Relaxed point defects in Li8TaNb7O24 (R3)

Each is one defect in a periodic cell, named by the atoms that it adds and removes. Nearby atoms may have rearranged, and its site needn't be the most stable one. Unless it was free, the lattice is the bulk crystal's, which may come from another functional.

O in place of one Ta atom (Li16Nb14O49Ta, charge -5), loosely relaxed in r2SCAN:
80
Lattice="-5.1372 -8.8978 0 -10.2743 0 0 0 -5.9319 -9.2493" pbc="T T T"
Li -10.29 -14.762 -9.226
O -11.239 -12.202 -9.103
O -9.063 -13.49 -8.61
O -14.524 -13.254 -8.59
O -6.807 -12.009 -8.567
O -4.479 -10.322 -8.558
O -9.428 -10.05 -8.609
O -11.858 -8.779 -8.586
O -6.705 -8.74 -8.579
O -4.218 -7.592 -8.587
O -9.349 -7.441 -8.593
O -1.751 -5.952 -8.595
O -6.992 -5.849 -8.503
O -12.411 -11.89 -8.294
Nb -5.159 -11.875 -7.659
Nb -7.732 -7.405 -7.659
Nb -2.515 -7.389 -7.689
Li -8.021 -13.258 -7.054
Li -10.152 -9.294 -7.038
Li -5.132 -8.896 -6.978
Li -12.694 -13.23 -6.854
O -6.004 -10.527 -6.254
O -3.287 -8.832 -6.279
O -8.587 -6.052 -6.256
O -0.731 -4.413 -6.256
O -13.91 -11.782 -6.185
O -8.381 -8.788 -6.24
O -11.244 -7.307 -6.242
O -6.113 -7.339 -6.237
O -3.417 -6.131 -6.246
O -8.572 -11.731 -6.149
O -11.229 -10.49 -6.148
O -5.851 -4.504 -6.105
Nb -12.859 -10.357 -5.376
Nb -10.272 -5.921 -5.379
Nb -7.697 -10.378 -5.335
Nb -5.12 -5.971 -5.34
Li -10.272 -11.852 -5.16
Li -15.348 -11.783 -4.617
Li -7.644 -7.471 -4.629
Li -2.606 -7.423 -4.635
O -9.271 -10.274 -3.964
O -11.951 -9.074 -3.955
O -9.556 -7.361 -3.993
O -9.375 -4.633 -3.952
O -7.009 -2.959 -3.98
O -14.384 -10.212 -3.88
O -6.745 -9.074 -3.894
O -4.429 -7.338 -3.86
O -6.722 -5.864 -3.883
O -11.834 -5.821 -3.935
O -4.201 -4.62 -3.925
O -1.817 -2.892 -3.899
Nb -10.266 -8.874 -3.074
Nb -7.69 -4.443 -3.055
Nb -2.545 -4.438 -3.05
Ta -5.114 -8.879 -2.891
Li -7.585 -10.36 -2.374
Li -12.876 -10.29 -2.406
Li -10.316 -5.958 -2.253
Li -5.118 -6.004 -2.346
O -8.64 -8.824 -1.741
O -11.155 -7.716 -1.738
O -11.238 -4.289 -1.676
O -8.545 -3.091 -1.722
O -5.831 -1.479 -1.673
O -13.756 -8.71 -1.616
O -5.988 -7.601 -1.593
O -8.435 -5.847 -1.62
O -3.211 -5.829 -1.614
O -6.105 -4.349 -1.612
O -3.442 -3.127 -1.616
O -0.604 -1.374 -1.593
Nb -7.827 -7.421 -0.695
Nb -10.164 -3.066 -0.664
Nb -5.131 -2.952 -0.746
Nb -12.778 -7.301 -0.583
Li -5.128 -8.876 -0.146
Li -7.701 -4.48 -0.01
Li -2.589 -4.368 -0.048

O in place of one Ta atom (Li16Nb14O49Ta, charge +2, atomic moments summing to 0.9 μB), loosely relaxed in r2SCAN:
80
Lattice="-5.1372 -8.8978 0 -10.2743 0 0 0 -5.9319 -9.2493" pbc="T T T"
Li -2.595 -10.367 -9.17
O -6.991 -5.919 -8.702
O -6.711 -12.058 -8.559
O -9.424 -10.69 -8.578
O -4.452 -10.229 -8.576
O -11.812 -8.813 -8.558
O -6.727 -8.764 -8.611
O -9.399 -7.676 -8.624
O -4.23 -7.574 -8.605
O -1.929 -5.836 -8.576
O -14.176 -12.957 -8.522
O -9.292 -12.98 -8.492
O -12.832 -12.295 -8.481
O -10.088 -11.854 -8.507
Nb -7.7 -7.407 -7.734
Nb -2.579 -7.415 -7.67
Nb -5.196 -11.601 -7.511
Li -10.383 -8.982 -7.015
Li -5.098 -8.743 -7.008
Li -2.5 -4.478 -6.958
Li -12.758 -13.227 -6.768
O -8.517 -8.869 -6.384
O -6.036 -10.357 -6.274
O -3.24 -8.795 -6.275
O -11.252 -7.279 -6.295
O -6.218 -7.303 -6.279
O -8.596 -6.099 -6.329
O -3.458 -6.104 -6.317
O -0.597 -4.379 -6.333
O -13.897 -11.686 -6.174
O -5.831 -4.414 -6.175
O -11.158 -10.498 -6.139
O -8.019 -12.028 -5.489
Nb -12.775 -10.326 -5.361
Nb -10.263 -5.918 -5.424
Nb -5.161 -5.898 -5.427
Nb -7.69 -10.07 -5.258
Li -10.312 -11.882 -4.911
Li -2.591 -7.392 -4.759
Li -7.696 -7.239 -4.676
Li -10.152 -3.001 -4.653
O -2.01 -3.066 -4.278
O -9.556 -7.356 -3.989
O -4.432 -7.411 -3.975
O -11.847 -5.813 -3.991
O -14.455 -10.273 -3.908
O -9.247 -10.217 -3.945
O -11.983 -9.004 -3.878
O -6.824 -8.999 -3.92
O -6.706 -5.817 -3.911
O -9.374 -4.657 -3.946
O -4.292 -4.705 -3.908
O -7.031 -2.877 -3.906
Nb -10.274 -8.853 -3.089
Ta -5.046 -8.879 -3.052
Nb -7.691 -4.429 -3.072
Nb -2.675 -4.669 -2.97
Li -10.201 -5.862 -2.418
Li -5.217 -5.937 -2.423
Li -7.709 -1.562 -2.385
Li -2.689 -1.434 -2.237
O -11.091 -7.494 -1.656
O -3.319 -6.014 -1.732
O -3.46 -3.157 -1.707
O -0.785 -1.468 -1.726
O -13.911 -8.879 -1.603
O -8.719 -8.711 -1.583
O -5.967 -7.617 -1.636
O -8.351 -5.873 -1.616
O -11.318 -4.373 -1.626
O -6.139 -4.314 -1.617
O -8.658 -3.199 -1.602
O -5.806 -1.377 -1.645
Nb -12.757 -7.567 -0.849
Nb -7.614 -7.385 -0.768
Nb -10.363 -2.921 -0.807
Nb -5.128 -2.932 -0.797
Li -7.595 -4.472 -0.143
Li -0.053 -0.073 -0.055
Li -10.202 -8.88 -0.043

O in place of one Ta atom (Li16Nb14O49Ta, charge +4, atomic moments summing to 2.6 μB), loosely relaxed in r2SCAN:
80
Lattice="-5.1372 -8.8978 0 -10.2743 0 0 0 -5.9319 -9.2493" pbc="T T T"
Li -2.602 -10.27 -9.182
O -6.954 -5.877 -8.704
O -6.72 -12.071 -8.573
O -10.087 -11.866 -8.561
O -9.43 -10.706 -8.576
O -4.46 -10.266 -8.572
O -11.794 -8.785 -8.569
O -6.726 -8.742 -8.608
O -9.381 -7.652 -8.646
O -4.23 -7.601 -8.619
O -1.968 -5.834 -8.598
O -14.162 -12.986 -8.492
O -9.282 -12.983 -8.526
O -12.957 -12.379 -8.472
Nb -7.705 -7.395 -7.735
Nb -2.585 -7.423 -7.675
Nb -5.282 -11.55 -7.464
Li -2.514 -4.545 -7.073
Li -10.397 -8.988 -7.035
Li -5.118 -8.69 -7.024
Li -7.632 -4.328 -6.523
O -8.533 -8.806 -6.38
O -8.615 -6.048 -6.369
O -6.129 -10.335 -6.256
O -3.274 -8.78 -6.285
O -11.264 -7.278 -6.302
O -6.228 -7.263 -6.279
O -3.448 -6.096 -6.322
O -0.642 -4.355 -6.324
O -13.938 -11.679 -6.199
O -11.19 -10.499 -6.171
O -5.792 -4.387 -6.186
Nb -12.799 -10.306 -5.391
Nb -10.28 -5.919 -5.439
Nb -5.142 -5.882 -5.429
O -7.801 -12.097 -5.294
Nb -7.736 -9.949 -5.196
Li -10.435 -11.883 -4.872
Li -2.585 -7.38 -4.778
Li -7.697 -7.136 -4.701
Li -10.048 -3.028 -4.61
O -1.936 -3.017 -4.164
O -9.553 -7.405 -4.053
O -14.496 -10.255 -3.955
O -9.274 -10.322 -4.012
O -4.402 -7.378 -3.954
O -11.841 -5.795 -3.983
O -9.355 -4.7 -3.958
O -11.975 -9.011 -3.9
O -6.859 -8.877 -3.93
O -6.665 -5.788 -3.913
O -4.252 -4.671 -3.901
O -7.082 -2.877 -3.937
Nb -10.261 -8.876 -3.126
Ta -5.053 -8.858 -3.082
Nb -7.684 -4.438 -3.06
Nb -2.677 -4.75 -2.881
Li -5.246 -5.948 -2.398
Li -10.179 -5.842 -2.426
Li -7.697 -1.606 -2.428
Li -2.669 -1.468 -2.081
O -13.86 -8.937 -1.67
O -11.05 -7.502 -1.724
O -3.447 -3.19 -1.69
O -0.763 -1.461 -1.745
O -5.804 -1.39 -1.677
O -8.716 -8.725 -1.629
O -5.927 -7.638 -1.608
O -3.303 -6.056 -1.62
O -8.353 -5.879 -1.63
O -11.31 -4.383 -1.605
O -6.138 -4.32 -1.615
O -8.647 -3.202 -1.612
Nb -12.681 -7.689 -0.915
Nb -7.616 -7.393 -0.808
Nb -10.344 -2.922 -0.82
Nb -5.138 -2.935 -0.798
Li -7.602 -4.474 -0.142
Li -0.133 -0.122 -0.093
Li -10.143 -8.889 -0.02

O in place of one Ta atom (Li16Nb14O49Ta, charge -2, atomic moments summing to 0.9 μB), loosely relaxed in r2SCAN:
80
Lattice="-5.1372 -8.8978 0 -10.2743 0 0 0 -5.9319 -9.2493" pbc="T T T"
O -14.572 -13.3 -8.586
O -9.347 -12.974 -8.596
O -12.305 -12.094 -8.624
O -6.816 -12.047 -8.564
O -9.379 -10.639 -8.616
O -4.463 -10.325 -8.589
O -11.84 -8.793 -8.554
O -6.704 -8.805 -8.576
O -4.248 -7.578 -8.579
O -7.073 -5.945 -8.613
O -1.933 -5.858 -8.594
O -9.389 -7.78 -8.532
O -9.976 -11.796 -8.221
Nb -5.106 -11.871 -7.671
Nb -7.681 -7.447 -7.653
Nb -2.581 -7.403 -7.667
Li -12.7 -13.195 -7.062
Li -5.135 -8.913 -6.958
Li -7.752 -13.266 -6.948
Li -10.246 -8.964 -6.944
O -13.843 -11.755 -6.265
O -3.275 -8.806 -6.265
O -11.265 -7.281 -6.268
O -6.138 -7.331 -6.269
O -8.617 -6.101 -6.297
O -3.457 -6.078 -6.32
O -5.983 -10.547 -6.245
O -11.19 -10.421 -6.156
O -8.388 -8.838 -6.224
O -5.907 -4.465 -6.189
O -0.703 -4.386 -6.241
O -8.538 -11.774 -6.072
Nb -12.819 -10.36 -5.391
Nb -10.264 -5.917 -5.385
Nb -5.156 -5.897 -5.409
Nb -7.657 -10.386 -5.325
Li -10.258 -11.844 -5.168
Li -5.11 -11.827 -4.675
Li -2.579 -7.391 -4.676
Li -7.674 -7.481 -4.625
O -4.428 -7.37 -3.968
O -11.843 -5.797 -3.953
O -9.373 -4.613 -3.957
O -4.234 -4.623 -3.986
O -14.41 -10.27 -3.912
O -9.261 -10.204 -3.882
O -6.77 -9.071 -3.851
O -11.985 -9.031 -3.898
O -9.591 -7.338 -3.94
O -6.714 -5.828 -3.92
O -7.019 -2.892 -3.945
O -1.816 -2.896 -3.849
Nb -2.589 -4.451 -3.072
Nb -7.689 -4.421 -3.092
Nb -10.302 -8.87 -3.049
Ta -5.035 -8.868 -3.037
Li -5.137 -5.911 -2.462
Li -7.715 -10.318 -2.411
Li -10.272 -5.934 -2.358
Li -12.886 -10.332 -2.336
O -6.02 -7.551 -1.689
O -8.375 -5.871 -1.669
O -3.324 -5.876 -1.745
O -13.955 -8.809 -1.59
O -11.164 -7.579 -1.614
O -11.278 -4.382 -1.571
O -6.131 -4.32 -1.637
O -8.629 -3.177 -1.611
O -3.46 -3.123 -1.635
O -5.835 -1.415 -1.614
O -0.723 -1.441 -1.621
O -8.728 -8.721 -1.548
Nb -7.627 -7.363 -0.78
Nb -5.129 -2.952 -0.755
Nb -10.332 -2.939 -0.769
Nb -12.834 -7.293 -0.692
Li -10.346 -8.859 -0.09
Li -7.583 -4.477 -0.126
Li -10.22 -0.065 -0.067
Li -12.825 -4.46 -0.01

O in place of one Ta atom (Li16Nb14O49Ta, charge -4, atomic moments summing to 0.9 μB), loosely relaxed in r2SCAN:
80
Lattice="-5.1372 -8.8978 0 -10.2743 0 0 0 -5.9319 -9.2493" pbc="T T T"
Li -5.121 -5.934 -9.241
O -11.148 -12.093 -8.942
O -9.131 -13.458 -8.631
O -14.481 -13.242 -8.591
O -6.805 -12.02 -8.574
O -4.459 -10.332 -8.57
O -9.418 -10.023 -8.584
O -11.849 -8.762 -8.585
O -6.7 -8.731 -8.58
O -4.217 -7.603 -8.582
O -9.329 -7.415 -8.608
O -1.793 -5.923 -8.578
O -6.97 -5.802 -8.489
O -12.304 -11.866 -8.331
Nb -5.15 -11.883 -7.673
Nb -2.525 -7.389 -7.675
Nb -7.729 -7.405 -7.649
Li -8.024 -13.282 -7.071
Li -10.196 -9.211 -7.027
Li -5.126 -8.891 -6.977
Li -7.602 -4.405 -6.828
O -5.998 -10.535 -6.26
O -8.375 -8.791 -6.26
O -3.288 -8.821 -6.267
O -0.716 -4.409 -6.257
O -13.887 -11.78 -6.214
O -8.58 -11.752 -6.162
O -11.228 -10.474 -6.153
O -11.235 -7.319 -6.248
O -6.113 -7.334 -6.235
O -8.584 -6.069 -6.245
O -3.422 -6.131 -6.237
O -5.863 -4.501 -6.101
Nb -12.857 -10.358 -5.382
Nb -7.701 -10.398 -5.377
Nb -10.284 -5.924 -5.384
Nb -5.123 -5.965 -5.336
Li -10.281 -11.853 -5.158
Li -15.347 -11.8 -4.628
Li -7.665 -7.451 -4.649
Li -2.612 -7.427 -4.618
O -9.279 -10.287 -3.981
O -9.562 -7.369 -3.986
O -9.375 -4.637 -3.951
O -7.011 -2.947 -3.973
O -14.402 -10.211 -3.881
O -11.961 -9.075 -3.929
O -6.786 -9.074 -3.914
O -6.719 -5.866 -3.878
O -11.828 -5.822 -3.931
O -4.195 -4.644 -3.897
O -1.82 -2.895 -3.898
O -4.436 -7.348 -3.844
Nb -10.251 -8.902 -3.096
Nb -7.688 -4.44 -3.061
Nb -2.538 -4.437 -3.042
Ta -5.183 -8.894 -2.933
Li -7.609 -10.374 -2.351
Li -12.872 -10.328 -2.433
Li -5.114 -6.014 -2.334
Li -10.285 -5.945 -2.335
O -8.657 -8.821 -1.736
O -11.157 -7.674 -1.731
O -8.547 -3.093 -1.719
O -5.827 -1.458 -1.657
O -13.749 -8.716 -1.611
O -5.995 -7.618 -1.595
O -3.162 -5.852 -1.568
O -8.437 -5.842 -1.619
O -6.104 -4.35 -1.615
O -11.237 -4.332 -1.625
O -3.441 -3.132 -1.616
O -0.605 -1.371 -1.596
Nb -12.771 -7.413 -0.66
Nb -7.843 -7.409 -0.69
Nb -10.156 -3.065 -0.652
Nb -5.142 -2.956 -0.745
Li -5.167 -8.862 -0.129
Li -2.62 -4.294 -0.097
Li -7.7 -4.476 -0.004

O in place of one Nb atom (Li16Nb13O49Ta2, charge +1, atomic moments summing to 1.7 μB), loosely relaxed in r2SCAN:
80
Lattice="-5.1372 -8.8978 0 -10.2743 0 0 0 -5.9319 -9.2493" pbc="T T T"
Li -12.843 -10.383 -9.185
O -14.398 -13.2 -8.572
O -9.279 -13.226 -8.58
O -11.931 -12.191 -8.55
O -6.825 -12.039 -8.587
O -9.63 -10.339 -8.584
O -4.535 -10.264 -8.556
O -11.744 -8.715 -8.575
O -7.012 -8.603 -8.609
O -9.075 -7.455 -8.627
O -7.048 -6.26 -8.599
O -1.862 -5.861 -8.582
O -4.229 -7.623 -8.538
O -7.712 -7.439 -8.351
Nb -5.188 -11.858 -7.653
Nb -2.516 -7.374 -7.655
Ta -10.239 -11.885 -7.638
Li -7.688 -13.32 -6.978
Li -5.093 -8.908 -6.976
Li -7.753 -4.467 -6.964
Li -10.245 -8.902 -6.936
O -8.755 -11.773 -6.258
O -13.854 -11.723 -6.264
O -11.197 -10.624 -6.302
O -6.062 -10.534 -6.315
O -3.209 -8.834 -6.268
O -11.233 -7.291 -6.298
O -5.838 -4.479 -6.331
O -0.687 -4.369 -6.265
O -8.495 -8.886 -6.154
O -3.425 -6.078 -6.249
O -8.565 -6.002 -6.152
O -5.975 -7.455 -6.019
Nb -12.862 -10.383 -5.366
Nb -7.745 -10.314 -5.388
Nb -10.191 -5.922 -5.4
Nb -5.047 -5.846 -5.298
Li -7.719 -7.407 -4.982
Li -5.126 -11.851 -4.688
Li -12.827 -7.451 -4.679
Li -10.282 -11.817 -4.629
O -14.424 -10.243 -3.951
O -4.488 -7.391 -3.979
O -1.832 -2.94 -3.953
O -9.286 -10.297 -3.888
O -11.94 -9.092 -3.947
O -6.806 -9.149 -3.91
O -9.61 -7.346 -3.917
O -11.887 -5.853 -3.94
O -6.684 -5.771 -3.921
O -9.412 -4.603 -3.893
O -4.267 -4.587 -3.925
O -7.017 -2.901 -3.943
Nb -10.271 -8.896 -3.064
Nb -7.714 -4.438 -3.069
Nb -2.51 -4.445 -3.128
Ta -5.155 -8.935 -3.017
Li -12.83 -10.366 -2.361
Li -7.682 -10.357 -2.395
Li -10.261 -5.993 -2.405
Li -5.21 -5.903 -2.348
O -6.038 -7.613 -1.658
O -3.311 -5.834 -1.651
O -13.855 -8.751 -1.645
O -8.706 -8.792 -1.612
O -11.208 -7.641 -1.582
O -8.39 -5.865 -1.627
O -11.277 -4.407 -1.644
O -6.153 -4.268 -1.562
O -8.6 -3.13 -1.611
O -3.391 -3.123 -1.645
O -5.818 -1.423 -1.593
O -0.621 -1.439 -1.595
Nb -7.726 -7.412 -0.76
Nb -12.907 -7.314 -0.782
Nb -10.3 -3.082 -0.785
Nb -5.02 -2.942 -0.783
Li -10.189 -8.942 -0.098
Li -5.122 -8.797 -0.077
Li -7.781 -4.497 -0.104

O in place of one Nb atom (Li16Nb13O49Ta2, charge +3, atomic moments summing to 3.3 μB), loosely relaxed in r2SCAN:
80
Lattice="-5.1372 -8.8978 0 -10.2743 0 0 0 -5.9319 -9.2493" pbc="T T T"
Li -12.823 -10.394 -9.123
O -14.395 -13.225 -8.572
O -9.269 -13.222 -8.594
O -11.933 -12.186 -8.568
O -6.811 -12.046 -8.598
O -9.624 -10.327 -8.569
O -4.524 -10.268 -8.583
O -11.757 -8.722 -8.586
O -7.017 -8.594 -8.594
O -4.256 -7.619 -8.562
O -9.082 -7.445 -8.576
O -7.049 -6.235 -8.568
O -1.872 -5.865 -8.592
O -7.71 -7.426 -8.323
Ta -10.251 -11.896 -7.665
Nb -5.157 -11.855 -7.712
Nb -2.55 -7.387 -7.708
Li -7.704 -13.338 -7.06
Li -12.872 -13.31 -6.969
Li -10.298 -8.959 -6.963
Li -5.071 -8.881 -6.965
O -6.1 -10.481 -6.364
O -5.828 -4.487 -6.353
O -8.727 -11.781 -6.269
O -13.895 -11.7 -6.274
O -11.198 -10.653 -6.304
O -3.175 -8.819 -6.281
O -11.166 -7.276 -6.347
O -3.4 -6.101 -6.256
O -0.724 -4.349 -6.26
O -8.609 -8.862 -5.972
O -5.998 -7.469 -5.977
O -8.514 -5.904 -5.969
Nb -12.86 -10.378 -5.369
Nb -7.656 -10.489 -5.325
Nb -10.407 -5.889 -5.335
Nb -5.031 -5.853 -5.322
Li -7.699 -7.406 -4.78
Li -15.312 -11.866 -4.687
Li -10.302 -11.784 -4.687
Li -2.626 -7.498 -4.693
O -14.408 -10.255 -3.954
O -9.288 -10.235 -3.993
O -11.948 -9.077 -3.967
O -4.495 -7.404 -3.996
O -11.904 -5.85 -3.959
O -9.349 -4.638 -3.984
O -4.242 -4.573 -3.953
O -1.824 -2.96 -3.983
O -7.004 -2.901 -3.959
O -6.796 -9.199 -3.885
O -9.649 -7.306 -3.883
O -6.635 -5.775 -3.888
Nb -10.295 -8.86 -3.071
Nb -7.658 -4.436 -3.066
Nb -2.561 -4.449 -3.068
Ta -5.141 -8.945 -3.02
Li -12.837 -10.375 -2.383
Li -7.654 -10.301 -2.339
Li -10.224 -6.007 -2.346
Li -5.23 -5.934 -2.332
O -6.03 -7.63 -1.664
O -3.318 -5.84 -1.669
O -11.258 -4.406 -1.676
O -3.397 -3.092 -1.691
O -13.84 -8.768 -1.645
O -8.716 -8.786 -1.634
O -11.213 -7.647 -1.583
O -8.376 -5.858 -1.637
O -6.149 -4.266 -1.562
O -8.595 -3.14 -1.632
O -5.826 -1.425 -1.627
O -0.6 -1.443 -1.582
Nb -7.722 -7.412 -0.781
Nb -12.91 -7.34 -0.796
Nb -10.278 -3.084 -0.792
Nb -5.037 -2.921 -0.807
Li -10.194 -8.917 -0.1
Li -5.146 -8.814 -0.085
Li -7.778 -4.514 -0.1

O in place of one Nb atom (Li16Nb13O49Ta2, charge -1), loosely relaxed in r2SCAN:
80
Lattice="-5.1372 -8.8978 0 -10.2743 0 0 0 -5.9319 -9.2493" pbc="T T T"
O -9.272 -13.222 -8.574
O -11.923 -12.158 -8.561
O -6.801 -12.042 -8.595
O -4.42 -10.358 -8.571
O -6.58 -8.955 -8.613
O -4.164 -7.598 -8.6
O -9.012 -7.355 -8.627
O -7.114 -6.18 -8.639
O -1.84 -5.852 -8.574
O -14.399 -13.242 -8.55
O -9.606 -10.332 -8.548
O -11.692 -8.692 -8.546
O -7.757 -7.273 -8.199
Nb -5.156 -11.851 -7.657
Nb -2.541 -7.364 -7.662
Ta -10.255 -11.897 -7.606
Li -5.305 -8.851 -7.073
Li -7.706 -13.333 -6.954
Li -10.237 -8.885 -6.942
Li -7.731 -4.469 -6.919
O -8.73 -11.76 -6.264
O -11.198 -10.595 -6.291
O -6.038 -10.558 -6.288
O -3.237 -8.849 -6.289
O -11.239 -7.298 -6.252
O -3.419 -6.11 -6.266
O -5.821 -4.42 -6.317
O -13.846 -11.75 -6.24
O -6.029 -7.343 -6.191
O -0.723 -4.355 -6.248
O -8.498 -8.906 -6.145
O -8.638 -5.959 -6.128
Nb -12.874 -10.365 -5.374
Nb -7.725 -10.329 -5.369
Nb -5.146 -6.002 -5.395
Nb -10.267 -5.891 -5.363
Li -7.72 -7.385 -5.153
Li -10.294 -11.88 -4.664
Li -5.157 -11.836 -4.667
Li -2.548 -7.39 -4.646
O -6.731 -5.804 -3.983
O -9.306 -10.307 -3.882
O -14.418 -10.237 -3.946
O -11.944 -9.086 -3.946
O -6.794 -9.124 -3.921
O -4.452 -7.358 -3.905
O -9.615 -7.348 -3.901
O -11.883 -5.813 -3.877
O -9.429 -4.582 -3.863
O -4.265 -4.596 -3.95
O -7.031 -2.908 -3.945
O -1.86 -2.907 -3.909
Nb -10.266 -8.892 -3.063
Nb -7.701 -4.459 -3.082
Nb -2.618 -4.401 -3.093
Ta -5.146 -8.897 -3.027
Li -12.858 -10.376 -2.365
Li -10.303 -5.966 -2.413
Li -5.168 -5.948 -2.445
Li -2.554 -1.511 -2.339
O -13.845 -8.749 -1.661
O -6.091 -4.364 -1.708
O -8.71 -8.791 -1.603
O -11.201 -7.647 -1.575
O -6.04 -7.618 -1.649
O -8.394 -5.877 -1.633
O -3.306 -5.867 -1.639
O -11.243 -4.388 -1.613
O -3.404 -3.193 -1.58
O -8.551 -3.149 -1.574
O -5.846 -1.429 -1.597
O -0.596 -1.44 -1.588
Nb -12.906 -7.336 -0.764
Nb -10.274 -3.079 -0.761
Nb -5.186 -2.989 -0.756
Nb -7.725 -7.405 -0.744
Li -10.203 -8.946 -0.088
Li -5.129 -8.817 -0.105
Li -7.725 -4.433 -0.023
Li -2.574 -4.377 -0.046

O in place of one Nb atom (Li16Nb13O49Ta2, charge -3), loosely relaxed in r2SCAN:
80
Lattice="-5.1372 -8.8978 0 -10.2743 0 0 0 -5.9319 -9.2493" pbc="T T T"
Li -7.718 -10.386 -9.224
O -7.89 -7.272 -8.698
O -14.483 -13.202 -8.604
O -9.297 -13.214 -8.579
O -11.911 -12.148 -8.573
O -6.8 -12.052 -8.58
O -4.232 -10.412 -8.577
O -9.593 -10.326 -8.55
O -6.442 -9.157 -8.594
O -4.185 -7.586 -8.566
O -9.375 -7.366 -8.6
O -7.297 -5.938 -8.556
O -1.873 -5.851 -8.557
O -11.721 -8.684 -8.539
Nb -5.115 -11.812 -7.688
Ta -10.266 -11.86 -7.615
Nb -2.552 -7.388 -7.643
Li -10.074 -8.625 -7.069
Li -7.674 -13.328 -6.971
Li -5.353 -8.837 -7.048
Li -7.696 -4.697 -7.021
O -8.712 -11.77 -6.278
O -11.195 -10.59 -6.289
O -6.007 -10.56 -6.253
O -3.247 -8.85 -6.265
O -3.416 -6.082 -6.256
O -5.813 -4.398 -6.297
O -13.83 -11.77 -6.231
O -8.468 -8.923 -6.156
O -11.286 -7.289 -6.199
O -6.018 -7.316 -6.203
O -0.707 -4.352 -6.235
O -8.657 -6.001 -6.072
Nb -12.868 -10.383 -5.369
Nb -7.71 -10.349 -5.375
Nb -5.135 -5.981 -5.392
Nb -10.29 -5.879 -5.326
Li -7.711 -7.407 -5.175
Li -5.156 -11.848 -4.686
Li -5.144 -3 -4.657
Li -12.793 -7.382 -4.614
O -14.433 -10.233 -3.964
O -6.794 -9.087 -3.96
O -6.731 -5.812 -3.992
O -7.025 -2.914 -3.95
O -9.29 -10.329 -3.898
O -11.942 -9.107 -3.929
O -9.624 -7.379 -3.881
O -4.446 -7.349 -3.907
O -4.242 -4.599 -3.945
O -1.855 -2.905 -3.915
O -11.854 -5.802 -3.826
O -9.415 -4.579 -3.844
Nb -7.677 -4.469 -3.068
Nb -10.256 -8.935 -3.042
Ta -5.156 -8.895 -3.04
Nb -2.617 -4.379 -3.022
Li -5.123 -5.959 -2.427
Li -10.321 -5.935 -2.389
Li -7.673 -1.465 -2.253
Li -2.572 -1.543 -2.339
O -6.064 -4.384 -1.758
O -13.858 -8.762 -1.678
O -6.054 -7.623 -1.651
O -0.662 -1.441 -1.687
O -8.673 -8.803 -1.624
O -11.183 -7.64 -1.593
O -8.389 -5.875 -1.621
O -3.298 -5.887 -1.638
O -11.215 -4.328 -1.568
O -3.364 -3.203 -1.573
O -8.534 -3.131 -1.582
O -5.81 -1.427 -1.575
Nb -12.874 -7.391 -0.758
Nb -7.742 -7.417 -0.726
Nb -10.219 -2.96 -0.737
Nb -5.219 -3.033 -0.672
Li -5.166 -8.805 -0.054
Li -12.747 -4.388 -0.098
Li -5.263 -0.095 -0.005

O in place of one Nb atom (Li16Nb13O49Ta2, charge -5), loosely relaxed in r2SCAN:
80
Lattice="-5.1372 -8.8978 0 -10.2743 0 0 0 -5.9319 -9.2493" pbc="T T T"
Li -7.727 -10.313 -9.21
Li -5.124 -5.959 -9.244
O -8.664 -7.757 -9.104
O -14.42 -13.235 -8.581
O -9.27 -13.165 -8.575
O -6.776 -12.042 -8.599
O -11.891 -11.916 -8.587
O -4.308 -10.407 -8.597
O -6.487 -9.05 -8.616
O -11.957 -8.805 -8.598
O -4.239 -7.561 -8.565
O -1.91 -5.873 -8.559
O -6.863 -5.625 -8.613
O -9.569 -10.304 -8.496
O -9.839 -7.447 -8.298
Nb -5.08 -11.841 -7.694
Nb -2.585 -7.427 -7.663
Ta -10.292 -11.848 -7.617
Li -5.432 -8.815 -7.067
Li -7.706 -13.345 -6.974
Li -7.586 -4.826 -7.049
Li -10.125 -8.787 -6.86
O -5.985 -10.582 -6.257
O -11.161 -10.523 -6.269
O -3.297 -8.865 -6.262
O -3.437 -6.085 -6.252
O -0.72 -4.388 -6.282
O -5.796 -4.347 -6.263
O -13.814 -11.76 -6.236
O -8.689 -11.771 -6.246
O -11.339 -7.335 -6.191
O -6.011 -7.296 -6.168
O -8.654 -6.041 -6.155
O -8.418 -8.947 -6.11
Nb -12.856 -10.37 -5.37
Nb -10.282 -5.911 -5.384
Nb -7.673 -10.398 -5.336
Nb -5.136 -5.957 -5.341
Li -7.703 -7.405 -5.145
Li -12.793 -7.345 -4.62
Li -5.077 -3.016 -4.627
Li -0.023 -2.966 -4.624
O -11.931 -9.081 -3.965
O -9.567 -7.413 -3.985
O -6.714 -5.827 -3.983
O -9.384 -4.627 -3.955
O -6.986 -2.913 -3.998
O -9.283 -10.315 -3.885
O -14.398 -10.244 -3.933
O -6.748 -9.082 -3.93
O -4.409 -7.349 -3.897
O -11.81 -5.785 -3.883
O -4.194 -4.624 -3.905
O -1.849 -2.887 -3.87
Nb -10.253 -8.895 -3.059
Nb -7.694 -4.426 -3.078
Ta -5.113 -8.886 -3.009
Nb -2.555 -4.438 -2.911
Li -5.015 -5.925 -2.371
Li -10.307 -5.839 -2.405
Li -2.535 -1.56 -2.345
Li -7.751 -1.506 -2.24
O -6.062 -4.379 -1.756
O -13.81 -8.724 -1.689
O -11.109 -7.545 -1.725
O -8.395 -5.931 -1.681
O -8.578 -3.271 -1.739
O -8.673 -8.802 -1.609
O -6.017 -7.596 -1.631
O -3.178 -5.828 -1.579
O -11.167 -4.265 -1.607
O -3.416 -3.139 -1.584
O -5.865 -1.403 -1.627
O -0.617 -1.38 -1.629
Nb -12.714 -7.512 -0.653
Nb -7.716 -7.399 -0.737
Nb -5.253 -2.975 -0.702
Nb -10.2 -2.872 -0.577
Li -2.537 -4.451 -0.148
Li -5.158 -8.819 -0.035
